Relaxed surfaces of NiIn3 (Pnma)

Miller indices refer to the conventional cell with roughly a = 7.3 Å, b = 8.2 Å, c = 5.3 Å. A slab's termination, or an adsorbate's site, needn't be the most stable one. Unless it was free, the lattice is the bulk crystal's, which may come from another functional.

A (001) slab with H added as an adsorbate (1 H, 24 In and 8 Ni atoms), relaxed in RPBE with the first 21 atoms held:
33
Lattice="7.3059 0 0 0 8.189 0 0 0 24.8049" pbc="T T F"
In 0.451 2.047 6.036
In 2.516 4.528 6.118
In 2.516 7.756 6.118
Ni 4.535 6.142 6.967
In 7.155 6.142 7.295
In 5.119 0.51 7.449
In 5.119 3.585 7.449
Ni 2.809 2.047 7.653
In 1.143 0.411 8.954
In 1.143 3.684 8.954
In 3.339 6.142 9.244
Ni 6.295 2.047 9.466
In 3.707 2.047 10.278
Ni 0.808 6.142 10.256
In 5.895 4.532 10.431
In 5.895 7.752 10.431
In 2.242 4.532 11.874
In 2.242 7.752 11.874
In 0.054 2.047 12.027
Ni 4.461 6.142 12.049
Ni 2.643 2.047 12.838
In 6.954 6.142 13.179
In 4.741 0.355 13.423
In 4.741 3.739 13.423
Ni 6.41 2.047 14.633
In 1.366 0.499 14.823
In 1.366 3.596 14.823
In 3.408 6.142 15.394
Ni 0.789 6.142 15.568
In 3.975 2.047 16.232
In 6.117 4.459 16.36
In 6.117 7.824 16.36
H 1.392 6.142 16.958

A (001) slab (24 In and 8 Ni atoms), relaxed in RPBE with the first 21 atoms held:
32
Lattice="7.3059 0 0 0 8.189 0 0 0 24.8049" pbc="T T F"
In 0.451 2.047 6.036
In 2.516 4.528 6.118
In 2.516 7.756 6.118
Ni 4.535 6.142 6.967
In 7.155 6.142 7.295
In 5.119 0.51 7.449
In 5.119 3.585 7.449
Ni 2.809 2.047 7.653
In 1.143 0.411 8.954
In 1.143 3.684 8.954
In 3.339 6.142 9.244
Ni 6.295 2.047 9.466
In 3.707 2.047 10.278
Ni 0.808 6.142 10.256
In 5.895 4.532 10.431
In 5.895 7.752 10.431
In 2.242 4.532 11.874
In 2.242 7.752 11.874
In 0.054 2.047 12.027
Ni 4.461 6.142 12.049
Ni 2.643 2.047 12.838
In 6.977 6.143 13.09
In 4.788 0.401 13.373
In 4.787 3.691 13.368
Ni 6.471 2.049 14.629
In 1.461 0.506 14.862
In 1.466 3.586 14.866
In 3.497 6.142 15.066
Ni 0.87 6.14 15.363
In 6.167 4.511 16.214
In 6.169 7.77 16.227
In 4.092 2.044 16.257
